Relaxed point defects in MgAl2GeN4 (I-42m)

Each is one defect in a periodic cell, named by the atoms that it adds and removes. Nearby atoms may have rearranged, and its site needn't be the most stable one. Unless it was free, the lattice is the bulk crystal's, which may come from another functional.

P in place of one N atom (Al20Ge10Mg10N39P, charge +2), loosely relaxed in r2SCAN:
80
Lattice="-4.501 0 8.7165 -9.0021 4.501 0 -6.7516 -6.7516 -4.3582" pbc="T T T"
N -8.026 -5.507 -3.301
N -10.075 -3.435 -3.242
Al -6.982 -4.272 -2.357
Al -13.271 -2.477 -2.37
Al -11.199 -4.547 -2.192
Al -9.065 -2.197 -2.203
Al -11.259 0.009 -2.184
P -15.135 -1.635 -1.374
N -5.708 -1.201 -1.155
N -10.161 -5.715 -1.125
N -12.226 -3.373 -1.141
N -7.889 -3.222 -1.143
N -10.231 -1.175 -1.143
N -12.318 1.198 -1.142
Ge -6.719 2.144 -0.066
Mg -13.478 -4.5 0.027
Mg -9 -4.489 0.03
Ge -11.228 -2.263 0.003
Ge -6.78 -2.217 -0.005
Mg -4.489 -0.055 0.016
Mg -9.005 -0.006 0.003
Mg -0.022 -0.007 0.004
Ge -11.235 2.251 0.002
Mg -13.464 0.057 0.081
Ge -15.804 -2.294 0.529
N -7.747 3.222 1.038
N -5.731 -3.288 1.142
N -12.297 -1.204 1.136
N -5.669 1.166 1.144
N -10.195 -3.294 1.175
N -7.802 -1.184 1.167
N -3.26 -1.21 1.188
N -10.179 1.231 1.177
N -14.648 -3.404 1.341
N -16.911 -1.149 1.36
Al -2.264 0.083 2.125
Al -8.888 2.22 2.124
Al -11.249 -4.498 2.195
Al -13.44 -2.225 2.231
Al -9 -2.234 2.193
Al -4.502 -2.236 2.191
Al -11.234 0.017 2.178
Al -6.734 -0.003 2.191
Al -18.097 -2.272 2.289
Al -15.763 0.079 2.259
N -9.721 3.769 3.096
N -16.956 -3.486 3.197
N -12.435 -3.441 3.22
N -14.531 -1.013 3.184
N -10.041 -1.022 3.196
N -5.541 -1.046 3.221
N -12.436 1.072 3.199
N -7.923 1.068 3.227
N -10.097 -5.541 3.268
N -7.974 -3.414 3.26
Ge -13.566 -4.476 4.282
Mg -15.728 -2.238 4.278
Mg -11.233 -2.207 4.317
Ge -9.023 -4.493 4.378
Mg -6.751 -2.226 4.382
Ge -13.495 0.024 4.355
Ge -8.984 0.001 4.351
Ge -4.497 0.004 4.371
Mg -11.259 2.25 4.368
N -10.069 -3.418 5.512
N -16.931 -1.059 5.483
N -12.462 -1.059 5.476
N -7.956 -1.043 5.515
N -5.536 1.046 5.527
N -14.558 1.051 5.501
N -10.059 1.053 5.474
N -12.436 3.448 5.506
Al -9.006 -2.236 6.54
Al -11.26 -0.03 6.504
Al -6.741 -0.017 6.536
Al -13.502 2.229 6.53
Al -9.025 2.146 6.598
N -12.308 1.147 7.525
N -5.692 -1.22 7.561
N -7.817 1.136 7.575

P in place of one N atom (Al20Ge10Mg10N39P, charge +4), loosely relaxed in r2SCAN:
80
Lattice="-4.501 0 8.7165 -9.0021 4.501 0 -6.7516 -6.7516 -4.3582" pbc="T T T"
N -8.092 -5.539 -3.312
N -10.095 -3.427 -3.238
N -14.677 -3.101 -2.853
Al -6.968 -4.327 -2.416
Al -12.993 -2.455 -2.387
Al -11.177 -4.531 -2.157
Al -9.037 -2.216 -2.201
Al -11.204 0.042 -2.173
P -15.393 -2.009 -1.745
N -7.846 -3.293 -1.169
N -5.724 -1.2 -1.169
N -12.299 1.202 -1.158
N -7.824 1.191 -1.156
N -10.199 -5.711 -1.118
N -12.199 -3.37 -1.078
N -10.204 -1.186 -1.146
Ge -6.594 2.068 -0.173
Mg -13.462 -4.524 0.042
Mg -8.986 -4.508 0.02
Ge -11.178 -2.247 0.04
Ge -6.773 -2.241 -0.024
Mg -4.519 -0.065 0.001
Mg -9.007 -0.014 0.014
Ge -11.25 2.259 -0.007
Mg -13.416 0.071 0.072
Ge -15.653 -2.29 0.432
N -5.719 -3.305 1.109
N -12.28 -1.206 1.136
N -7.795 -1.197 1.146
N -3.316 -1.222 1.149
N -10.167 -3.307 1.18
N -10.179 1.238 1.16
N -5.73 1.236 1.182
N -14.617 -3.42 1.347
N -16.808 -1.173 1.261
Al -2.384 0.062 2.101
Al -11.238 -4.496 2.187
Al -4.52 -2.251 2.178
Al -18.056 -2.244 2.214
Al -13.408 -2.228 2.24
Al -8.98 -2.242 2.194
Al -11.235 0.017 2.183
Al -6.775 -0.025 2.208
Al -15.732 0.073 2.228
Al -8.991 2.165 2.213
N -9.941 3.695 3.136
N -10.043 -5.542 3.235
N -12.426 -3.458 3.24
N -16.953 -3.437 3.222
N -7.942 -3.427 3.241
N -14.497 -1 3.166
N -10.037 -1.028 3.192
N -5.551 -1.042 3.207
N -12.43 1.082 3.187
N -7.936 1.069 3.241
Mg -15.666 -2.198 4.248
Ge -13.601 -4.471 4.269
Mg -11.225 -2.21 4.327
Ge -13.477 0.036 4.348
Mg -11.271 2.281 4.345
Ge -8.997 -4.48 4.353
Mg -6.747 -2.232 4.381
Ge -9.003 -0.012 4.366
Ge -4.518 -0.004 4.376
N -10.055 -3.453 5.506
N -12.46 -1.053 5.483
N -16.88 -1.012 5.477
N -7.966 -1.049 5.512
N -5.537 1.035 5.548
N -14.526 1.069 5.498
N -10.081 1.072 5.472
N -12.432 3.461 5.506
Al -9.008 -2.247 6.537
Al -11.258 -0.036 6.486
Al -6.764 -0.02 6.534
Al -13.509 2.267 6.513
Al -9.015 2.151 6.563
N -5.697 -1.216 7.563
N -7.851 1.14 7.574
Mg -4.573 0.063 8.612

P in place of one N atom (Al20Ge10Mg10N39P, charge -2), loosely relaxed in r2SCAN:
80
Lattice="-4.501 0 8.7165 -9.0021 4.501 0 -6.7516 -6.7516 -4.3582" pbc="T T T"
Mg -15.75 -2.257 -4.281
N -8.027 -5.514 -3.272
N -10.072 -3.442 -3.25
Al -6.887 -4.383 -2.284
Al -13.376 -2.385 -2.287
Al -11.209 -4.546 -2.206
Al -9.056 -2.227 -2.217
Al -11.275 -0.005 -2.191
N -10.178 -5.728 -1.156
N -12.219 -3.364 -1.168
N -7.875 -3.226 -1.169
N -10.234 -1.2 -1.169
N -5.722 -1.228 -1.167
N -12.285 1.22 -1.164
N -7.804 1.156 -1.175
P -14.792 -1.289 -0.972
Mg -13.493 -4.472 -0.004
Mg -8.98 -4.509 -0.001
Ge -11.249 -2.262 0.007
Ge -6.766 -2.256 0.001
Mg -9.006 -0.037 -0.033
Mg -4.52 -0.02 -0.049
Ge -6.732 2.183 -0.016
Ge -11.236 2.264 0.001
Mg -13.37 0.142 0.18
Ge -16.137 -2.627 0.363
N -3.352 -1.204 1.092
N -10.19 1.149 1.089
N -7.769 3.217 1.106
N -10.195 -3.306 1.157
N -5.707 -3.224 1.206
N -12.225 -1.19 1.198
N -7.811 -1.198 1.151
N -5.681 1.146 1.15
N -14.549 -3.386 1.282
N -16.903 -1.05 1.304
Al -2.26 -0.02 2.117
Al -9.008 2.224 2.13
Al -11.243 -4.509 2.198
Al -17.988 -2.298 2.167
Al -8.995 -2.259 2.187
Al -13.457 -2.241 2.176
Al -4.489 -2.202 2.207
Al -15.763 0.047 2.198
Al -11.203 0.023 2.201
Al -6.75 -0.011 2.186
N -10.153 3.337 2.975
N -10.08 -5.584 3.245
N -12.412 -3.436 3.234
N -14.524 -1.016 3.185
N -10.022 -1.04 3.208
N -5.555 -1.035 3.23
N -7.942 1.049 3.207
N -12.431 1.078 3.214
N -16.961 -3.484 3.27
N -7.951 -3.406 3.267
Ge -13.546 -4.488 4.284
Ge -9.017 -4.51 4.348
Mg -15.734 -2.242 4.28
Mg -11.241 -2.216 4.333
Ge -13.496 0.025 4.341
Mg -6.737 -2.237 4.387
Ge -8.978 -0.008 4.368
Ge -4.5 0.009 4.376
Mg -11.2 2.306 4.396
N -10.063 -3.417 5.474
N -16.92 -1.062 5.454
N -12.473 -1.057 5.48
N -7.931 -1.052 5.527
N -14.555 1.044 5.515
N -10.067 0.972 5.504
N -5.547 1.065 5.512
N -12.515 3.437 5.524
Al -9.005 -2.261 6.529
Al -11.265 -0.038 6.514
Al -6.744 0.017 6.547
Al -13.514 2.245 6.55
Al -9.054 2.275 6.479
N -7.845 1.183 7.543
N -5.687 -1.186 7.584

P in place of one N atom (Al20Ge10Mg10N39P, charge +3, atomic moments summing to 0.6 μB), loosely relaxed in r2SCAN:
80
Lattice="-4.501 0 8.7165 -9.0021 4.501 0 -6.7516 -6.7516 -4.3582" pbc="T T T"
N -8.013 -5.519 -3.28
N -10.071 -3.441 -3.232
Al -6.992 -4.22 -2.417
Al -13.229 -2.488 -2.439
Al -11.208 -4.55 -2.19
Al -9.061 -2.198 -2.201
Al -11.246 0.016 -2.188
P -15.222 -1.729 -1.456
N -5.704 -1.204 -1.161
N -12.312 1.198 -1.154
N -10.169 -5.712 -1.127
N -12.253 -3.35 -1.146
N -7.869 -3.248 -1.141
N -10.227 -1.181 -1.15
Ge -6.712 2.143 -0.073
Mg -13.48 -4.51 0.023
Mg -9.01 -4.488 0.032
Ge -11.229 -2.254 0.001
Ge -6.767 -2.216 -0.005
Mg -4.493 -0.055 0.013
Mg -9.003 -0.011 -0.007
Ge -11.235 2.249 -0.007
Mg -13.449 0.071 0.076
Ge -15.79 -2.275 0.54
N -7.76 3.229 1.042
N -5.725 -3.293 1.136
N -12.302 -1.204 1.131
N -5.674 1.172 1.143
N -10.202 -3.29 1.168
N -7.8 -1.187 1.155
N -3.262 -1.215 1.179
N -10.184 1.222 1.161
N -14.639 -3.397 1.331
N -16.909 -1.14 1.352
Al -2.294 0.072 2.12
Al -8.896 2.186 2.106
Al -11.249 -4.498 2.187
Al -13.432 -2.224 2.235
Al -8.999 -2.23 2.182
Al -4.501 -2.24 2.19
Al -11.235 0.016 2.172
Al -6.736 -0.009 2.186
Al -18.093 -2.273 2.279
Al -15.756 0.087 2.257
N -9.726 3.755 3.085
N -16.95 -3.479 3.202
N -12.427 -3.443 3.23
N -14.526 -1.011 3.18
N -10.036 -1.018 3.187
N -5.541 -1.046 3.214
N -12.433 1.069 3.196
N -7.923 1.065 3.221
N -10.092 -5.541 3.259
N -7.971 -3.408 3.251
Ge -13.566 -4.469 4.281
Mg -15.708 -2.237 4.267
Mg -11.225 -2.189 4.305
Ge -8.983 0 4.348
Ge -9.015 -4.49 4.352
Mg -6.747 -2.225 4.378
Ge -13.488 0.022 4.354
Ge -4.502 0 4.368
Mg -11.27 2.235 4.381
N -10.05 -3.423 5.507
N -12.455 -1.063 5.483
N -16.928 -1.047 5.472
N -7.952 -1.04 5.509
N -5.536 1.047 5.523
N -14.551 1.05 5.495
N -10.051 1.054 5.478
N -12.436 3.451 5.503
Al -8.993 -2.228 6.539
Al -11.253 -0.028 6.506
Al -6.739 -0.018 6.529
Al -13.502 2.232 6.523
Al -9.019 2.15 6.596
N -12.307 1.155 7.525
N -5.696 -1.222 7.553
N -7.808 1.139 7.581
Mg -4.527 -0.012 8.688
